Relaxed structures: ScSi on Si(111), with segregated Te

The contact is strained to fit the semiconductor's face, in one or more orientations, and the learned potential PET-MAD chose the terminations. DFT then relaxed each cell, with the semiconductor's middle held.

A periodic cell with two interfaces (Sc30Si138Te4), relaxed in r2SCAN:
172
Lattice="0 6.6622 0 -13.4625 -3.3311 0 1.1481 1.3876 38.3492" pbc="T T T"
Si -11.539 0 1.178
Si -7.693 0 1.178
Si -3.846 0 1.178
Si -9.616 3.331 1.178
Si -5.77 3.331 1.178
Si -1.923 3.331 1.178
Si 0 6.662 1.178
Si -11.539 -2.221 1.963
Si -9.616 1.11 1.963
Si -5.77 1.11 1.963
Si -1.923 1.11 1.963
Si -7.693 4.441 1.963
Si -3.846 4.442 1.963
Si 0 4.442 1.963
Si -11.539 -2.221 4.318
Si -9.616 1.11 4.318
Si -5.77 1.11 4.318
Si -1.923 1.11 4.318
Si -7.693 4.441 4.318
Si -3.846 4.441 4.318
Si 0 4.441 4.318
Si -9.616 -1.11 5.104
Si -5.77 -1.11 5.104
Si -11.539 2.221 5.104
Si -7.693 2.221 5.104
Si -3.846 2.221 5.104
Si 0 2.221 5.104
Si -1.923 5.552 5.104
Si -5.791 -1.118 7.441
Si -3.857 2.235 7.433
Si -1.927 5.549 7.445
Si -9.627 -1.115 7.488
Si -11.535 2.199 7.474
Si -7.726 2.204 7.464
Si 0.022 2.202 7.486
Si -3.867 0.012 8.151
Si -5.802 3.315 8.207
Si -1.917 3.32 8.203
Si 0.006 6.619 8.249
Si -11.53 -0.002 8.344
Si -7.696 -0.02 8.261
Si -9.637 3.327 8.285
Si -3.859 0.085 10.464
Si -1.856 3.291 10.544
Si -7.619 -0.017 10.616
Si -5.86 3.277 10.564
Si 0.003 6.605 10.608
Si -9.574 3.363 10.668
Si -11.556 0.041 10.774
Si -3.859 4.439 10.979
Si -1.915 1.087 11.332
Si -11.561 -2.252 11.468
Si -9.491 1.149 11.469
Si -5.743 1.103 11.532
Si -0.082 4.421 11.644
Si -7.692 4.459 11.553
Te -3.953 5.046 13.458
Si -8.339 1.191 13.629
Sc -1.371 6.423 13.62
Si -12.479 -2.237 13.677
Sc -6.397 3.292 13.7
Sc -10.82 -0.06 13.795
Sc -9.877 3.377 14.221
Si -8.161 -1.126 14.339
Sc -5.751 0.288 14.271
Te -3.188 1.913 14.338
Sc -0.647 3.268 14.291
Si -12.357 2.163 14.531
Si -9.818 -1.007 16.195
Si -5.581 2.411 16.224
Si -0.777 5.576 16.163
Sc -3.457 4.351 16.287
Sc -12.364 -2.224 16.386
Sc -8.067 1.174 16.355
Sc -7.109 4.607 16.804
Sc -2.443 1.085 16.932
Sc -11.513 1.162 16.93
Si -5.176 0.028 16.983
Si -0.598 3.267 17.049
Si -9.673 3.357 17.031
Si -6.903 0.16 18.701
Si -2.417 3.49 18.684
Si -11.376 3.491 18.782
Sc -9.492 -1.025 18.908
Sc -5.013 2.331 18.858
Sc -0.514 5.615 18.945
Sc -8.613 2.398 19.436
Sc -4.127 5.751 19.399
Sc 0.371 2.373 19.487
Si -11.201 1.213 19.643
Si -6.728 4.543 19.561
Si -2.224 1.213 19.66
Si -4.042 1.439 21.295
Si -8.429 4.68 21.313
Sc -6.588 0.213 21.414
Sc -2.196 3.621 21.413
Si 0.537 4.677 21.361
Sc -10.993 3.431 21.539
Sc -10.034 0.203 21.99
Sc -5.736 3.602 21.96
Si -12.52 -1.034 22.121
Sc -1.18 0.357 22.059
Si -8.283 2.384 22.148
Si -3.86 5.794 22.181
Si -5.741 5.878 23.813
Si -9.94 2.503 24.003
Te -1.45 2.797 24.01
Sc -12.349 1.089 24.072
Sc -3.989 1.441 24.052
Sc -8.224 4.665 24.126
Sc -7.28 1.439 24.546
Sc -11.699 -1.914 24.647
Si -9.76 0.189 24.717
Si -5.619 3.616 24.67
Sc -3.264 4.951 24.725
Te -0.68 6.326 24.887
Si -4.539 0.296 26.706
Si -12.343 0.283 26.814
Si -10.39 3.589 26.789
Si -8.593 0.235 26.875
Si -6.522 3.637 26.883
Si -2.706 3.633 27.018
Si -0.762 6.942 27.366
Si -6.528 1.344 27.574
Si -10.465 1.403 27.729
Si -8.51 4.684 27.681
Si -4.624 4.775 27.743
Si -12.222 -1.892 27.781
Si -2.765 1.427 27.805
Si -0.762 4.634 27.885
Si -6.553 1.389 30.005
Si -12.283 -1.928 30.139
Si -10.388 1.407 30.086
Si -2.705 1.399 30.146
Si -8.448 4.721 30.063
Si -4.628 4.762 30.101
Si -0.755 4.706 30.198
Si -10.359 -0.817 30.884
Si -12.293 2.505 30.908
Si -8.458 2.501 30.861
Si -4.644 2.517 30.863
Si -0.764 2.484 30.916
Si -2.695 5.833 30.904
Si -6.55 5.851 30.875
Si -10.391 -0.833 33.246
Si -12.314 2.498 33.246
Si -8.468 2.498 33.246
Si -4.622 2.498 33.246
Si -0.775 2.498 33.246
Si -6.545 5.829 33.246
Si -2.698 5.829 33.246
Si -12.314 0.277 34.031
Si -8.468 0.277 34.031
Si -4.622 0.277 34.031
Si -10.391 3.608 34.031
Si -6.545 3.608 34.031
Si -2.698 3.608 34.031
Si -0.775 6.94 34.031
Si -12.314 0.277 36.386
Si -8.468 0.277 36.386
Si -4.622 0.277 36.386
Si -10.391 3.608 36.386
Si -6.545 3.608 36.386
Si -2.698 3.608 36.386
Si -0.775 6.94 36.386
Si -12.314 -1.943 37.172
Si -10.391 1.388 37.172
Si -6.545 1.388 37.172
Si -2.698 1.388 37.172
Si -8.468 4.719 37.172
Si -4.622 4.719 37.172
Si -0.775 4.719 37.172

A periodic cell with two interfaces (Sc30Si138Te4), relaxed in r2SCAN:
172
Lattice="0 6.6622 0 -13.4625 -3.3311 0 -4.7892 0.9389 38.2571" pbc="T T T"
Si -11.539 0 1.178
Si -7.693 0 1.178
Si -3.846 0 1.178
Si -13.463 3.331 1.178
Si -9.616 3.331 1.178
Si -5.77 3.331 1.178
Si -1.923 3.331 1.178
Si -11.539 -2.221 1.963
Si -13.463 1.11 1.963
Si -9.616 1.11 1.963
Si -5.77 1.11 1.963
Si -1.923 1.11 1.963
Si -7.693 4.441 1.963
Si -3.846 4.441 1.963
Si -11.539 -2.221 4.318
Si -13.463 1.11 4.318
Si -9.616 1.11 4.318
Si -5.77 1.11 4.318
Si -1.923 1.11 4.318
Si -7.693 4.441 4.318
Si -3.846 4.442 4.318
Si -13.463 -1.11 5.104
Si -9.616 -1.11 5.104
Si -5.77 -1.11 5.104
Si -11.539 2.221 5.104
Si -7.693 2.221 5.104
Si -3.846 2.221 5.104
Si -1.923 5.552 5.104
Si -9.615 -1.123 7.432
Si -7.697 2.214 7.436
Si -13.463 -1.115 7.494
Si -11.567 2.225 7.456
Si -3.837 2.219 7.477
Si -1.915 5.545 7.509
Si -5.752 5.56 7.454
Si -11.513 0.003 8.207
Si -7.697 -0.016 8.195
Si -9.629 3.31 8.175
Si -5.783 3.334 8.195
Si -3.839 0 8.29
Si -13.461 3.334 8.344
Si -1.919 3.315 8.323
Si -7.723 0.022 10.538
Si -11.433 0.089 10.535
Si -9.611 3.343 10.505
Si -5.825 3.406 10.525
Si -3.838 0.024 10.673
Si -1.9 3.386 10.718
Si -13.46 3.353 10.766
Si -5.809 1.173 11.313
Si -11.444 -2.117 11.358
Si -7.768 4.444 11.379
Si -13.313 1.05 11.51
Si -9.557 1.197 11.469
Si -3.931 4.459 11.452
Si -1.956 1.153 11.629
Sc -8.242 -0.345 13.476
Si -10.789 -1.656 13.585
Si -6.195 1.357 13.597
Sc -12.605 2.946 13.705
Sc -3.725 2.876 13.744
Te -1.766 4.974 13.734
Sc -8.998 2.8 14.014
Si -15.234 -2.302 14.171
Sc -4.355 6.182 14.234
Sc -13.33 -0.409 14.299
Si -10.836 0.707 14.329
Te -6.375 4.157 14.284
Si -9.042 0.507 16.016
Si -13.486 3.832 16.19
Sc -10.919 -1.651 16.279
Sc -6.373 1.686 16.259
Si -4.354 3.775 16.298
Sc -15.328 1.701 16.507
Sc -11.798 1.628 16.802
Sc -2.781 1.604 16.818
Sc -7.334 4.994 16.813
Si -9.183 2.832 16.873
Si -13.636 -0.527 17.016
Si -4.658 6.14 16.969
Si -7.427 2.635 18.648
Si -11.887 -0.678 18.719
Sc -9.321 0.535 18.774
Si -2.947 6.008 18.78
Sc -4.826 3.836 18.913
Sc -13.813 3.858 18.916
Sc -10.197 3.753 19.347
Sc -5.722 0.442 19.354
Sc -14.689 0.414 19.489
Si -12.122 1.626 19.544
Si -7.599 4.932 19.484
Si -3.121 1.643 19.618
Si -10.375 1.477 21.247
Si -5.892 4.801 21.299
Si -14.827 -1.884 21.391
Sc -7.769 2.677 21.449
Sc -12.213 -0.679 21.46
Sc -3.215 5.948 21.452
Sc -8.684 -0.744 21.75
Si -6.192 0.506 21.97
Sc -13.093 2.598 21.982
Sc -4.175 2.594 22.005
Si -10.528 3.782 22.07
Si -14.971 0.441 22.245
Si -13.178 0.241 23.932
Sc -10.685 1.356 23.964
Sc -6.195 4.762 24.033
Te -4.172 6.785 23.982
Si -8.778 3.245 24.113
Sc -15.013 -1.85 24.246
Te -8.785 -0.7 24.52
Sc -6.82 1.402 24.525
Sc -11.409 4.663 24.555
Si -13.226 2.603 24.675
Si -4.355 2.923 24.666
Sc -15.77 1.291 24.784
Si -8.602 3.118 26.638
Si -10.706 -0.109 26.749
Si -14.463 -0.255 26.791
Si -6.627 6.472 26.81
Si -12.574 3.058 26.902
Si -4.749 3.097 26.948
Si -16.253 3.158 26.884
Si -8.657 0.883 27.543
Si -10.561 4.25 27.496
Si -6.72 4.246 27.589
Si -16.297 0.917 27.723
Si -12.587 0.852 27.724
Si -4.734 0.864 27.735
Si -14.409 4.26 27.753
Si -8.639 0.957 29.937
Si -10.559 4.27 29.917
Si -6.719 4.272 29.971
Si -12.508 0.937 30.052
Si -4.775 0.937 30.064
Si -16.324 0.956 30.065
Si -14.392 4.293 30.083
Si -16.324 -1.273 30.822
Si -12.454 -1.284 30.803
Si -14.405 2.063 30.826
Si -10.559 2.056 30.764
Si -6.721 2.052 30.781
Si -8.643 5.39 30.75
Si -4.806 5.374 30.804
Si -16.328 -1.282 33.154
Si -14.405 2.049 33.154
Si -10.559 2.049 33.154
Si -6.712 2.049 33.154
Si -12.482 5.38 33.154
Si -8.636 5.38 33.154
Si -4.789 5.38 33.154
Si -14.405 -0.171 33.939
Si -10.559 -0.171 33.939
Si -16.328 3.16 33.939
Si -12.482 3.16 33.939
Si -8.636 3.16 33.939
Si -4.789 3.16 33.939
Si -6.712 6.491 33.939
Si -14.405 -0.171 36.294
Si -10.559 -0.171 36.294
Si -16.328 3.16 36.294
Si -12.482 3.16 36.294
Si -8.636 3.16 36.294
Si -4.789 3.16 36.294
Si -6.712 6.491 36.294
Si -16.328 0.939 37.079
Si -12.482 0.939 37.079
Si -8.636 0.939 37.079
Si -4.789 0.939 37.079
Si -14.405 4.27 37.079
Si -10.559 4.27 37.079
Si -6.712 4.27 37.079

A periodic cell with two interfaces (Sc40Si152Te4), relaxed in r2SCAN:
196
Lattice="7.6929 0 0 0 13.3245 0 2.8654 5.0934 38.0298" pbc="T T T"
Si 1.923 3.331 1.178
Si 5.77 3.331 1.178
Si 3.846 6.662 1.178
Si 7.693 6.662 1.178
Si 1.923 9.993 1.178
Si 5.77 9.993 1.178
Si 3.846 13.324 1.178
Si 7.693 13.324 1.178
Si 1.923 1.11 1.963
Si 5.77 1.11 1.963
Si 3.846 4.441 1.963
Si 7.693 4.441 1.963
Si 1.923 7.773 1.963
Si 5.77 7.773 1.963
Si 3.846 11.104 1.963
Si 7.693 11.104 1.963
Si 1.923 1.11 4.318
Si 5.77 1.11 4.318
Si 3.846 4.441 4.318
Si 7.693 4.441 4.318
Si 1.923 7.773 4.318
Si 5.77 7.773 4.318
Si 3.846 11.104 4.318
Si 7.693 11.104 4.318
Si 3.846 2.221 5.104
Si 7.693 2.221 5.104
Si 1.923 5.552 5.104
Si 5.77 5.552 5.104
Si 3.846 8.883 5.104
Si 7.693 8.883 5.104
Si 1.923 12.214 5.104
Si 5.77 12.214 5.104
Si 7.684 2.203 7.447
Si 3.855 8.887 7.443
Si 1.914 12.203 7.449
Si 3.845 2.227 7.461
Si 1.931 5.569 7.494
Si 5.793 5.556 7.487
Si 7.688 8.854 7.466
Si 5.771 12.197 7.468
Si 1.901 3.326 8.228
Si 5.782 3.321 8.245
Si 1.921 9.976 8.205
Si 3.838 13.323 8.208
Si 7.692 13.313 8.242
Si 3.876 6.696 8.264
Si 7.706 6.659 8.349
Si 5.774 9.968 8.265
Si 1.881 9.941 10.541
Si 1.858 3.296 10.59
Si 5.824 3.285 10.602
Si 3.833 6.734 10.642
Si 5.847 9.944 10.643
Si 7.67 13.295 10.584
Si 3.853 13.381 10.562
Si 7.768 6.641 10.76
Si 3.843 4.436 11.147
Si 3.85 11.099 11.097
Si 1.905 14.404 11.416
Si 7.725 11.09 11.466
Si 5.765 14.411 11.461
Si 7.706 4.397 11.577
Si 5.821 7.735 11.586
Si 1.954 7.826 11.624
Si 3.895 4.751 13.421
Te 3.446 10.857 13.69
Sc 2.105 2.623 13.869
Sc 5.157 13.312 13.935
Sc 3.49 7.668 14.04
Si 6.366 8.074 13.988
Te 8.088 13.536 13.968
Si 4.955 2.713 14.106
Sc 6.644 5.026 14.106
Si 1.745 5.487 14.111
Sc 8.172 10.339 14.12
Si 8.551 4.128 15.907
Si 5.432 6.838 15.887
Sc 8.337 7.195 15.9
Sc 5.242 9.857 15.885
Si 3.858 14.847 15.876
Si 2.294 9.35 16.02
Si 6.88 12.072 15.958
Sc 2.221 12.533 16.005
Sc 6.804 15.27 16.009
Sc 3.74 4.569 16.105
Sc 6.6 5.013 17.737
Si 6.427 8.102 17.716
Si 3.364 10.74 17.74
Sc 5.036 13.027 17.739
Si 4.886 2.746 17.792
Si 1.792 5.411 17.782
Sc 3.516 7.663 17.765
Sc 8.128 10.351 17.761
Si 7.946 13.394 17.751
Sc 1.984 15.659 17.794
Si 5.425 6.793 19.541
Si 8.502 4.129 19.578
Sc 3.721 4.525 19.578
Sc 8.322 7.19 19.571
Si 2.357 9.464 19.584
Sc 5.258 9.856 19.574
Si 6.96 12.13 19.575
Sc 2.186 12.517 19.557
Si 3.896 14.78 19.596
Sc 6.794 15.19 19.571
Sc 6.585 5.02 21.369
Si 1.806 5.408 21.373
Sc 3.517 7.673 21.383
Si 6.42 8.069 21.368
Sc 8.132 10.346 21.386
Si 3.345 10.725 21.394
Sc 5.052 13.004 21.394
Si 7.954 13.402 21.368
Sc 1.992 15.668 21.382
Si 4.885 16.063 21.408
Si 8.493 4.126 23.142
Sc 3.725 4.516 23.211
Si 5.435 6.801 23.176
Sc 8.336 7.196 23.192
Si 2.359 9.463 23.221
Sc 5.273 9.83 23.201
Si 6.932 12.125 23.201
Sc 2.176 12.531 23.204
Si 3.889 14.759 23.246
Sc 6.776 15.198 23.217
Sc 6.575 4.927 24.904
Si 7.953 13.435 24.915
Sc 1.904 15.647 24.908
Si 9.485 5.386 24.996
Sc 3.527 7.609 25.021
Sc 8.087 10.381 24.97
Si 3.471 10.828 24.993
Si 6.499 8.086 25.053
Sc 5.053 13.016 25.102
Si 4.844 16.042 25.099
Si 8.581 4.176 26.832
Si 5.558 6.792 26.801
Sc 2.151 12.615 26.825
Sc 3.672 4.534 26.902
Sc 6.829 15.196 26.865
Sc 8.406 7.018 27.037
Te 2.24 9.603 27.013
Sc 5.187 9.588 26.989
Si 3.977 14.765 27.132
Te 6.883 12.079 27.384
Si 9.465 15.425 27.639
Si 6.474 4.779 27.668
Si 3.542 7.116 27.928
Si 2.936 5.076 29.637
Si 8.615 8.362 29.639
Si 2.823 11.806 29.568
Si 4.795 15.049 29.601
Si 4.583 8.395 29.76
Si 6.735 5.129 29.935
Si 8.694 15.114 29.853
Si 6.662 11.725 29.983
Si 6.675 9.427 30.497
Si 6.694 16.189 30.536
Si 4.754 6.194 30.628
Si 8.731 6.195 30.567
Si 2.739 9.613 30.56
Si 4.695 12.866 30.551
Si 8.669 12.854 30.576
Si 2.956 16.217 30.573
Si 4.789 6.204 32.926
Si 8.635 6.204 32.926
Si 2.865 9.535 32.926
Si 6.712 9.535 32.926
Si 4.789 12.866 32.926
Si 8.635 12.866 32.926
Si 2.865 16.197 32.926
Si 6.712 16.197 32.926
Si 2.865 7.314 33.711
Si 6.712 7.314 33.711
Si 4.789 10.645 33.711
Si 8.635 10.645 33.711
Si 2.865 13.976 33.711
Si 6.712 13.976 33.711
Si 4.789 17.308 33.711
Si 8.635 17.308 33.711
Si 2.865 7.314 36.067
Si 6.712 7.314 36.067
Si 4.789 10.645 36.067
Si 8.635 10.645 36.067
Si 2.865 13.976 36.067
Si 6.712 13.976 36.067
Si 4.789 17.308 36.067
Si 8.635 17.308 36.067
Si 2.865 5.093 36.852
Si 6.712 5.093 36.852
Si 4.789 8.425 36.852
Si 8.635 8.425 36.852
Si 2.865 11.756 36.852
Si 6.712 11.756 36.852
Si 4.789 15.087 36.852
Si 8.635 15.087 36.852
